Relaxed structures from a DFT study of Hf in place of Zr at the 180° domain wall on (100) in polar orthorhombic (Pca21) Hf0.5Zr0.5O2

They can include metastable forms and reference structures, such as a clean host or a free molecule. Learned potentials proposed many of the starting structures, and made any amorphous part.

The defect with the wall at one place (Hf33O128Zr31), relaxed in r2SCAN+rVV10:
192
Lattice="5.0629 5.039 0 -5.0629 5.039 0 0.1845 -0.3159 42.0486" pbc="T T T"
O -1.27 3.875 0.13
O 3.793 3.875 0.13
O -3.848 6.12 0.472
O 1.215 6.12 0.472
Hf -0.174 2.443 1.154
Hf -0.174 7.482 1.154
Zr -2.666 4.797 1.461
Zr 2.397 4.797 1.461
O -1.009 5.896 2.124
O 4.054 5.896 2.124
O 1.112 3.431 2.484
O 1.111 8.47 2.484
O -1.41 3.462 2.743
O -1.41 8.501 2.743
O -3.476 5.827 3.204
O 1.587 5.827 3.204
Hf -0.169 4.82 3.779
Hf -0.169 9.859 3.779
Zr 2.38 2.443 4.096
Zr 2.381 7.482 4.096
O -0.881 1.448 4.693
O -0.881 6.487 4.693
O 1.117 3.834 5.13
O 1.117 8.873 5.13
O -1.404 3.835 5.354
O 3.659 3.835 5.354
O -3.408 6.522 5.872
O 1.655 6.522 5.872
Hf -0.147 2.49 6.407
Hf -0.147 7.529 6.407
Zr -2.669 4.835 6.73
Zr 2.394 4.835 6.73
O -0.847 5.845 7.294
O 4.216 5.845 7.294
O 1.126 3.472 7.776
O 1.126 8.511 7.776
O -1.388 3.474 7.976
O -1.388 8.513 7.976
O -3.377 5.827 8.512
O 1.687 5.827 8.512
Hf -0.137 4.848 9.032
Hf 4.926 4.847 9.032
Zr 2.4 2.495 9.362
Zr 2.4 7.534 9.362
O -0.823 1.504 9.914
O -0.824 6.543 9.914
O -3.927 3.881 10.409
O 1.136 3.881 10.409
O -1.383 3.879 10.598
O 3.68 3.879 10.598
O -3.365 6.575 11.145
O 1.698 6.575 11.144
Hf -0.124 2.527 11.659
Hf -0.124 7.566 11.659
Zr -2.652 4.87 11.989
Zr 2.411 4.87 11.989
O -0.817 0.837 12.538
O -0.817 5.876 12.538
O 1.142 3.504 13.039
O 1.142 8.543 13.039
O -1.371 3.51 13.227
O -1.371 8.549 13.227
O -3.353 5.858 13.769
O 1.71 5.858 13.769
Hf -0.118 4.883 14.286
Hf 4.945 4.883 14.285
Zr 2.416 2.531 14.616
Zr 2.416 7.569 14.617
O -0.808 1.538 15.169
O -0.808 6.577 15.168
O -3.909 3.92 15.664
O 1.154 3.919 15.663
O -1.363 3.912 15.857
O 3.699 3.912 15.856
O 1.707 1.571 16.39
O 1.707 6.611 16.391
Hf -0.105 2.565 16.916
Hf -0.106 7.604 16.916
Zr -2.639 4.906 17.24
Zr 2.425 4.907 17.241
O -0.818 0.889 17.806
O -0.819 5.927 17.803
O 1.157 3.546 18.287
O 1.156 8.585 18.29
O -1.355 3.559 18.501
O 3.708 3.559 18.499
O -3.366 5.909 18.989
O 1.697 5.911 18.992
Hf -0.101 4.935 19.545
Hf 4.962 4.934 19.547
Zr 2.426 2.551 19.871
Zr 2.423 7.598 19.871
O -0.848 6.596 20.45
O -0.858 1.554 20.458
O -3.886 3.947 20.911
O 1.172 3.935 20.902
O 3.722 3.954 21.143
O -1.347 3.962 21.151
O 1.593 1.51 21.558
O 1.589 6.557 21.558
Hf -0.061 2.616 22.17
Hf -0.063 7.655 22.174
Hf -2.629 4.948 22.499
Zr 2.436 4.955 22.494
O -1.226 6.317 23.141
O -1.213 1.282 23.157
O 1.34 3.489 23.527
O 1.344 8.529 23.522
O 3.912 3.744 23.775
O -1.159 3.756 23.769
O -3.644 5.945 24.137
O 1.409 5.957 24.145
Zr -2.244 2.287 24.803
Zr -2.244 7.32 24.802
Hf 0.256 4.62 25.123
Hf 0.254 9.66 25.123
O -1.39 5.723 25.743
O 3.67 5.723 25.743
O 1.537 3.29 26.156
O 1.536 8.331 26.156
O -0.978 3.302 26.399
O -0.977 8.342 26.401
O -4.006 5.696 26.837
O 1.054 5.694 26.84
Zr -2.231 4.687 27.43
Zr 2.833 4.686 27.43
Hf 0.298 2.308 27.754
Hf 0.297 7.346 27.754
O -1.498 6.368 28.312
O 3.565 6.368 28.312
O -3.513 3.683 28.8
O 1.55 3.682 28.801
O -0.962 3.695 29.017
O -0.962 8.733 29.018
O 1.018 1.312 29.494
O 1.019 6.351 29.495
Zr -2.228 2.334 30.06
Zr -2.229 7.373 30.061
Hf -4.761 4.677 30.385
Hf 0.303 4.677 30.385
O -1.506 5.674 30.915
O 3.558 5.674 30.915
O 1.56 3.33 31.443
O 1.56 8.369 31.442
O -0.958 3.325 31.645
O -0.958 8.363 31.645
O 1.011 0.668 32.129
O 1.011 5.706 32.13
Zr -2.22 4.712 32.687
Zr 2.843 4.712 32.687
Hf 0.316 2.357 33.015
Hf 0.316 7.396 33.015
O -1.502 6.415 33.542
O 3.561 6.414 33.542
O -3.496 3.729 34.07
O 1.567 3.729 34.07
O -0.947 3.732 34.276
O 4.116 3.732 34.276
O 1.03 1.358 34.754
O 1.031 6.397 34.754
Zr -2.215 2.37 35.318
Zr -2.214 7.409 35.318
Hf -4.737 4.715 35.641
Hf 0.326 4.715 35.641
O -1.473 5.724 36.18
O 3.59 5.724 36.18
O -3.48 3.372 36.694
O 1.583 3.372 36.694
O -0.937 3.371 36.921
O -0.938 8.41 36.921
O 1.061 0.719 37.356
O 1.062 5.758 37.356
Zr -2.201 4.763 37.953
Zr 2.862 4.763 37.953
Hf 0.349 2.385 38.269
Hf 0.348 7.424 38.269
O -1.406 1.378 38.847
O -1.406 6.417 38.847
O -3.473 3.742 39.307
O 1.59 3.742 39.307
O -0.932 3.774 39.567
O 4.131 3.774 39.567
O 1.19 1.309 39.926
O 1.189 6.348 39.926
Zr -2.217 2.408 40.588
Zr 2.845 2.408 40.588
Hf -4.71 4.762 40.894
Hf 0.353 4.762 40.894
O -1.035 1.085 41.578
O -1.035 6.124 41.578
O 1.449 3.33 41.921
O 1.449 8.369 41.92

The defect with the wall at one place (Hf33O128Zr31), relaxed in r2SCAN+rVV10:
192
Lattice="5.0629 5.039 0 -5.0629 5.039 0 0.1845 -0.3159 42.0486" pbc="T T T"
O -1.273 3.875 0.127
O 3.79 3.876 0.127
O -3.852 6.106 0.485
O 1.21 6.106 0.485
Hf -0.197 2.413 1.149
Hf -0.197 7.453 1.149
Zr -2.685 4.756 1.467
Zr 2.378 4.756 1.467
O -1.02 5.851 2.123
O 4.043 5.851 2.123
O 1.099 3.37 2.486
O 1.099 8.409 2.486
O -1.429 3.408 2.738
O -1.429 8.447 2.738
O -3.49 5.755 3.214
O 1.572 5.755 3.214
Hf -0.179 4.743 3.779
Hf -0.179 9.782 3.779
Zr 2.371 2.368 4.095
Zr 2.371 7.407 4.095
O -0.897 1.361 4.694
O -0.897 6.4 4.694
O 1.1 3.741 5.132
O 1.1 8.779 5.132
O -1.414 3.74 5.354
O 3.648 3.74 5.354
O -3.416 6.421 5.872
O 1.647 6.421 5.873
Hf -0.162 2.376 6.407
Hf -0.162 7.415 6.407
Zr -2.684 4.726 6.73
Zr 2.378 4.726 6.73
O -0.854 5.721 7.294
O 4.21 5.72 7.294
O 1.117 3.343 7.776
O 1.117 8.382 7.776
O -1.403 3.343 7.974
O -1.403 8.382 7.974
O -3.39 5.689 8.514
O 1.673 5.689 8.514
Hf -0.145 4.696 9.031
Hf -0.145 9.735 9.031
Zr 2.392 2.351 9.361
Zr 2.392 7.39 9.361
O -0.837 1.346 9.913
O -0.837 6.386 9.913
O 1.123 3.717 10.411
O 1.123 8.756 10.411
O -1.39 3.714 10.599
O 3.673 3.714 10.599
O -3.37 6.403 11.145
O 1.693 6.403 11.144
Hf -0.136 2.341 11.658
Hf -0.136 7.38 11.658
Zr -2.664 4.691 11.989
Zr 2.399 4.691 11.989
O -0.82 5.68 12.538
O 4.243 5.68 12.538
O 1.136 3.303 13.039
O 1.136 8.342 13.04
O -1.383 3.307 13.223
O -1.383 8.346 13.223
O -3.362 5.648 13.773
O 1.701 5.648 13.773
Hf -0.123 4.659 14.284
Hf -0.123 9.698 14.284
Zr 2.411 2.317 14.615
Zr 2.412 7.355 14.615
O -0.815 1.311 15.164
O -0.814 6.351 15.164
O 1.143 3.683 15.667
O 1.143 8.723 15.668
O -1.37 3.677 15.853
O 3.693 3.677 15.852
O -3.35 6.369 16.396
O 1.712 6.37 16.397
Hf -0.115 2.304 16.912
Hf -0.116 7.343 16.911
Zr -2.646 4.656 17.241
Zr 2.418 4.657 17.243
O -0.806 5.649 17.794
O 4.258 5.65 17.796
O 1.156 3.269 18.29
O 1.155 8.307 18.293
O -1.362 3.276 18.484
O -1.362 8.315 18.483
O -3.354 5.617 19.015
O 1.71 5.617 19.018
Hf -0.102 4.624 19.54
Hf -0.103 9.662 19.543
Zr 2.428 2.276 19.867
Zr 2.425 7.324 19.867
O -0.817 1.265 20.43
O -0.808 6.307 20.425
O 1.16 3.638 20.913
O 1.166 8.691 20.921
O -1.356 3.64 21.132
O 3.713 3.632 21.126
O -3.359 6.306 21.616
O 1.696 6.315 21.616
Hf -0.096 2.252 22.166
Hf -0.1 7.291 22.172
Hf -2.634 4.627 22.498
Zr 2.427 4.632 22.492
O -0.871 5.641 23.079
O 4.203 5.647 23.088
O 1.173 3.247 23.526
O 1.177 8.293 23.519
O -1.346 3.246 23.762
O -1.338 8.279 23.769
O -3.465 5.66 24.174
O 1.581 5.672 24.178
Hf -0.062 4.568 24.796
Hf -0.057 9.608 24.797
Zr 2.441 2.228 25.114
Zr 2.44 7.269 25.114
O -1.211 5.904 25.782
O 3.848 5.902 25.778
O -3.715 3.691 26.148
O 1.347 3.692 26.148
O -1.145 3.436 26.399
O -1.145 8.476 26.4
O 1.414 1.225 26.766
O 1.417 6.266 26.77
Zr -2.239 4.898 27.43
Zr 2.825 4.899 27.429
Hf 0.263 2.561 27.747
Hf 0.261 7.599 27.747
O -1.384 1.459 28.37
O -1.386 6.498 28.37
O -3.521 3.889 28.781
O 1.542 3.889 28.782
O -0.971 3.879 29.028
O 4.092 3.878 29.029
O 1.064 1.485 29.463
O 1.063 6.525 29.465
Zr -2.224 2.495 30.056
Zr 2.839 2.495 30.057
Hf -4.758 4.874 30.379
Hf 0.305 4.874 30.379
O -1.487 5.855 30.94
O 3.576 5.855 30.94
O -3.505 3.5 31.425
O 1.558 3.5 31.425
O -0.954 3.489 31.647
O -0.954 8.528 31.648
O 1.032 0.833 32.117
O 1.032 5.872 32.117
Zr -2.22 4.85 32.687
Zr 2.843 4.85 32.688
Hf 0.313 2.504 33.01
Hf 0.313 7.543 33.01
O -1.488 1.503 33.547
O -1.488 6.542 33.547
O -3.494 3.85 34.065
O 1.569 3.85 34.065
O -0.949 3.855 34.278
O 4.114 3.854 34.278
O 1.033 1.471 34.747
O 1.033 6.51 34.747
Zr -2.209 2.47 35.317
Zr 2.854 2.47 35.317
Hf -4.732 4.824 35.638
Hf 0.331 4.824 35.638
O -1.471 5.82 36.182
O 3.591 5.82 36.182
O -3.48 3.462 36.69
O 1.583 3.461 36.691
O -0.932 3.459 36.92
O -0.932 8.498 36.92
O 1.071 0.802 37.352
O 1.071 5.841 37.352
Zr -2.201 4.831 37.951
Zr 2.862 4.831 37.951
Hf 0.349 2.455 38.266
Hf 0.349 7.494 38.267
O -1.399 1.442 38.838
O -1.4 6.48 38.838
O -3.464 3.789 39.309
O 1.598 3.789 39.309
O -0.929 3.828 39.564
O 4.134 3.828 39.564
O 1.192 1.345 39.925
O 1.192 6.384 39.925
Zr -2.208 2.442 40.579
Zr 2.855 2.442 40.579
Hf -4.696 4.784 40.897
Hf 0.367 4.785 40.897
O -1.04 1.093 41.564
O -1.04 6.132 41.564
O 1.442 3.323 41.922
O 1.441 8.362 41.922

The defect with the wall at one place (Hf33O128Zr31), relaxed in r2SCAN+rVV10:
192
Lattice="5.0629 5.039 0 -5.0629 5.039 0 0.1845 -0.3159 42.0486" pbc="T T T"
O -1.28 3.879 0.131
O 3.783 3.879 0.131
O -3.857 6.125 0.471
O 1.205 6.125 0.471
Hf -0.183 2.448 1.153
Hf -0.183 7.487 1.153
Zr -2.675 4.802 1.459
Zr 2.388 4.802 1.458
O -1.019 5.901 2.125
O 4.044 5.901 2.125
O 1.102 3.436 2.483
O 1.102 8.475 2.483
O -1.419 3.467 2.743
O -1.419 8.506 2.743
O -3.486 5.831 3.204
O 1.577 5.832 3.204
Hf -0.178 4.825 3.778
Hf 4.885 4.825 3.778
Zr 2.371 2.447 4.094
Zr 2.371 7.486 4.094
O -0.89 1.452 4.694
O -0.89 6.491 4.694
O 1.107 3.838 5.129
O 1.107 8.877 5.129
O -1.413 3.839 5.354
O 3.65 3.839 5.354
O -3.418 6.526 5.872
O 1.645 6.526 5.872
Hf -0.156 2.494 6.405
Hf -0.156 7.533 6.405
Zr -2.678 4.839 6.728
Zr 2.384 4.839 6.729
O -0.857 5.848 7.294
O 4.206 5.848 7.294
O 1.116 3.476 7.776
O 1.116 8.515 7.776
O -1.398 3.477 7.976
O -1.398 8.516 7.976
O -3.385 5.831 8.513
O 1.678 5.83 8.513
Hf -0.146 4.851 9.03
Hf 4.917 4.851 9.03
Zr 2.39 2.499 9.36
Zr 2.39 7.538 9.36
O -0.832 1.508 9.914
O -0.832 6.547 9.914
O -3.937 3.885 10.41
O 1.126 3.885 10.41
O -1.393 3.883 10.597
O 3.67 3.883 10.597
O -3.373 6.58 11.146
O 1.69 6.58 11.146
Hf -0.134 2.53 11.657
Hf -0.134 7.569 11.657
Zr -2.661 4.873 11.988
Zr 2.402 4.873 11.987
O -0.824 0.838 12.536
O -0.824 5.877 12.536
O 1.132 3.507 13.04
O 1.132 8.546 13.041
O -1.381 3.51 13.224
O 3.682 3.51 13.223
O -3.358 5.859 13.773
O 1.705 5.859 13.773
Hf -0.127 4.885 14.283
Hf 4.936 4.885 14.283
Zr 2.407 2.535 14.615
Zr 2.407 7.574 14.615
O -0.81 1.545 15.163
O -0.81 6.584 15.163
O -3.92 3.923 15.668
O 1.143 3.922 15.667
O -1.375 3.918 15.849
O 3.687 3.918 15.848
O 1.709 1.578 16.399
O 1.709 6.618 16.401
Hf -0.116 2.566 16.91
Hf -0.117 7.604 16.91
Zr -2.645 4.908 17.24
Zr 2.419 4.908 17.242
O -0.807 0.875 17.79
O -0.808 5.913 17.789
O 1.149 3.542 18.294
O 1.148 8.581 18.297
O -1.365 3.548 18.48
O 3.699 3.549 18.479
O -3.346 5.895 19.019
O 1.718 5.896 19.023
Hf -0.11 4.921 19.535
Hf 4.953 4.921 19.538
Zr -2.643 2.573 19.868
Zr 2.424 2.564 19.868
O -0.804 1.579 20.419
O -0.794 6.621 20.414
O -3.897 3.967 20.924
O 1.16 3.952 20.914
O -1.362 3.959 21.114
O 3.706 3.952 21.109
O 1.716 1.596 21.64
O 1.708 6.646 21.64
Hf -0.098 2.598 22.16
Hf -0.102 7.639 22.165
Hf -2.632 4.938 22.494
Zr 2.427 4.943 22.487
O -0.833 5.965 23.049
O -0.822 0.93 23.058
O 1.159 3.582 23.535
O 1.163 8.628 23.529
O -1.357 3.6 23.744
O 3.712 3.596 23.75
O -3.36 5.942 24.231
O 1.689 5.951 24.236
Hf -0.102 4.97 24.79
Hf 4.967 4.97 24.79
Zr -2.636 2.591 25.113
Zr 2.428 2.589 25.113
O -0.858 1.583 25.707
O -0.857 6.621 25.709
O -3.887 3.973 26.147
O 1.175 3.975 26.147
O -1.338 3.985 26.392
O 3.725 3.985 26.393
O 1.589 1.554 26.803
O 1.591 6.594 26.806
Hf -0.059 2.655 27.421
Hf -0.059 7.693 27.422
Zr -2.621 4.992 27.74
Zr 2.442 4.992 27.739
O -1.211 1.32 28.406
O -1.212 6.359 28.406
O 1.347 3.53 28.773
O 1.347 8.57 28.773
O -1.146 3.786 29.027
O 3.917 3.786 29.028
O -3.646 5.996 29.394
O 1.417 5.996 29.395
Zr -2.24 2.323 30.055
Zr -2.24 7.363 30.056
Hf 0.261 4.662 30.373
Hf 0.261 9.702 30.373
O -1.383 5.767 30.999
O 3.68 5.767 30.999
O 1.54 3.334 31.405
O 1.54 8.373 31.405
O -0.973 3.347 31.659
O -0.973 8.386 31.659
O 1.068 0.7 32.087
O 1.067 5.739 32.087
Zr -2.226 4.729 32.684
Zr 2.837 4.729 32.684
Hf 0.304 2.347 33.004
Hf 0.304 7.386 33.004
O -1.48 6.401 33.574
O 3.583 6.401 33.574
O -3.509 3.72 34.047
O 1.554 3.72 34.047
O -0.958 3.73 34.283
O 4.104 3.73 34.283
O 1.042 1.345 34.735
O 1.042 6.383 34.734
Zr -2.223 2.373 35.318
Zr -2.223 7.411 35.319
Hf -4.749 4.719 35.634
Hf 0.314 4.719 35.634
O -1.47 5.735 36.191
O 3.593 5.735 36.191
O -3.494 3.381 36.684
O 1.569 3.381 36.684
O -0.951 3.377 36.926
O -0.951 8.416 36.926
O 1.06 0.73 37.348
O 1.06 5.77 37.348
Zr -2.211 4.769 37.952
Zr 2.851 4.769 37.952
Hf 0.337 2.388 38.265
Hf 0.337 7.427 38.265
O -1.411 1.379 38.852
O -1.411 6.418 38.851
O -3.485 3.743 39.302
O 1.578 3.743 39.302
O -0.944 3.777 39.569
O 4.119 3.777 39.569
O 1.183 1.309 39.923
O 1.183 6.348 39.923
Zr -2.227 2.411 40.586
Zr 2.835 2.411 40.586
Hf -4.721 4.766 40.891
Hf 0.342 4.766 40.891
O -1.044 1.09 41.579
O -1.044 6.129 41.579
O 1.438 3.335 41.918
O 1.438 8.374 41.918
